Relaxed structures: Fm-3m Pb(110) on P-43n Ag3PO4(110)

3 cells of Pb(110) on 1 of Ag3PO4(110), with [1-1-2] along [001]; the film is strained by −1.6% and −1.6% in the plane and +2.4% along its normal. The learned potential PET-MAD placed the film on the substrate, for up to three pairs of terminations. DFT then relaxed up to 6 Å on each side of the interface, with the rest of the substrate held and the rest of the film rigid, and the same atoms of each slab alone.

The interface (Ag36O48P12Pb21), relaxed in r2SCAN+rVV10:
117
Lattice="5.9819 0 0 0 8.4597 0 0 0 50.4" pbc="T T F"
Ag 5.541 6.856 7.047
O 4.981 4.511 7.334
O 1.556 8.362 7.265
Ag 3.026 3.537 7.709
Ag 5.742 1.019 7.825
O 3.6 1.22 8.048
O 0.921 3.062 8.231
O 3.572 7.17 8.276
P 2.695 8.443 8.297
P 5.959 4.258 8.498
O 0.85 5.512 8.754
O 2.064 0.127 9.734
Ag 3.128 5.499 9.705
O 5.114 3.979 9.792
Ag 5.921 7.225 9.825
Ag 4.878 1.975 10.534
Ag 1.935 2.198 10.508
O 2.109 4.237 11.458
O 5.065 8.457 11.477
Ag 5.949 5.133 11.745
Ag 2.924 7.513 11.673
P 0 0 12.743
O 0.893 1.264 12.743
O 3.885 2.966 12.743
P 2.991 4.23 12.743
O 3.885 5.494 12.743
O 0.893 7.196 12.743
Ag 2.991 1.058 13.801
Ag 0 3.172 13.801
O 5.088 0 14.007
O 2.097 4.23 14.007
Ag 1.496 6.345 14.858
Ag 4.486 6.345 14.858
O 2.097 0 15.709
O 5.088 4.23 15.709
Ag 0 1.058 15.916
Ag 2.991 3.172 15.916
P 2.991 0 16.973
O 3.885 1.264 16.973
O 0.893 2.966 16.973
P 0 4.23 16.973
O 0.893 5.494 16.973
O 3.885 7.196 16.973
Ag 2.991 5.287 18.031
Ag 0 7.402 18.031
O 2.097 0 18.237
O 5.088 4.23 18.237
Ag 1.496 2.115 19.088
Ag 4.486 2.115 19.088
O 5.088 0 19.939
O 2.097 4.23 19.939
Ag 0 5.287 20.145
Ag 2.991 7.402 20.145
P 0 0 21.203
O 0.893 1.264 21.203
O 3.885 2.966 21.203
P 2.991 4.23 21.203
O 3.885 5.494 21.203
O 0.893 7.196 21.203
Ag 2.991 1.058 22.26
Ag 0 3.172 22.26
O 5.088 0 22.467
O 2.097 4.23 22.467
Ag 1.496 6.345 23.318
Ag 4.486 6.345 23.318
O 2.097 0 24.169
O 5.088 4.23 24.169
Ag 0 1.058 24.375
Ag 2.991 3.172 24.375
P 2.991 0 25.433
O 3.885 1.264 25.433
O 0.893 2.966 25.433
P 0 4.23 25.433
O 0.893 5.494 25.433
O 3.885 7.196 25.433
Ag 0.017 7.435 26.427
Ag 3.003 5.317 26.46
O 2.093 0.013 26.698
O 5.087 4.217 26.701
Ag 1.188 2.064 27.606
Ag 4.17 2.211 27.592
O 4.907 0.032 28.235
O 2.05 4.243 28.273
Ag 5.831 5.365 28.524
Ag 2.848 7.332 28.604
P 5.699 0.02 29.555
P 2.747 4.205 29.643
O 0.675 7.248 29.584
O 0.523 1.326 29.734
O 3.572 2.901 29.796
O 3.712 5.432 29.801
O 4.698 8.308 30.742
O 1.665 4.307 30.759
Ag 2.673 0.915 31.104
Ag 5.428 3.05 31.359
Ag 1.493 6.582 31.71
Pb 4.431 6.218 32.075
Pb 2.566 3.302 32.849
Pb 0.44 0.614 32.913
Pb 5.57 3.482 34.401
Pb 3.534 0.505 34.577
Pb 1.564 6.184 34.561
Pb 0.574 0.648 36.186
Pb 4.562 6.252 36.193
Pb 2.665 3.381 36.28
Pb 3.581 0.623 38.098
Pb 5.575 3.442 38.098
Pb 1.587 6.262 38.098
Pb 0.592 0.627 39.863
Pb 2.586 3.447 39.863
Pb 4.58 6.267 39.863
Pb 3.581 0.622 41.716
Pb 5.575 3.442 41.716
Pb 1.587 6.262 41.716
Pb 0.589 0.623 43.261
Pb 2.583 3.443 43.261
Pb 4.577 6.263 43.261

The strained slab of Fm-3m Pb(110) alone (Pb21), relaxed in r2SCAN+rVV10:
21
Lattice="5.9819 0 0 0 8.4597 0 0 0 24" pbc="T T F"
Pb 0.575 0.655 6.866
Pb 2.569 3.475 6.866
Pb 4.563 6.295 6.866
Pb 3.566 0.655 8.398
Pb 5.56 3.475 8.398
Pb 1.572 6.295 8.398
Pb 0.576 0.656 10.158
Pb 2.57 3.477 10.158
Pb 4.564 6.296 10.158
Pb 3.566 0.655 12.01
Pb 5.56 3.475 12.01
Pb 1.572 6.295 12.01
Pb 0.577 0.66 13.775
Pb 2.571 3.48 13.775
Pb 4.565 6.3 13.775
Pb 3.566 0.655 15.628
Pb 5.56 3.474 15.628
Pb 1.572 6.294 15.628
Pb 0.574 0.655 17.173
Pb 2.568 3.475 17.173
Pb 4.562 6.295 17.173
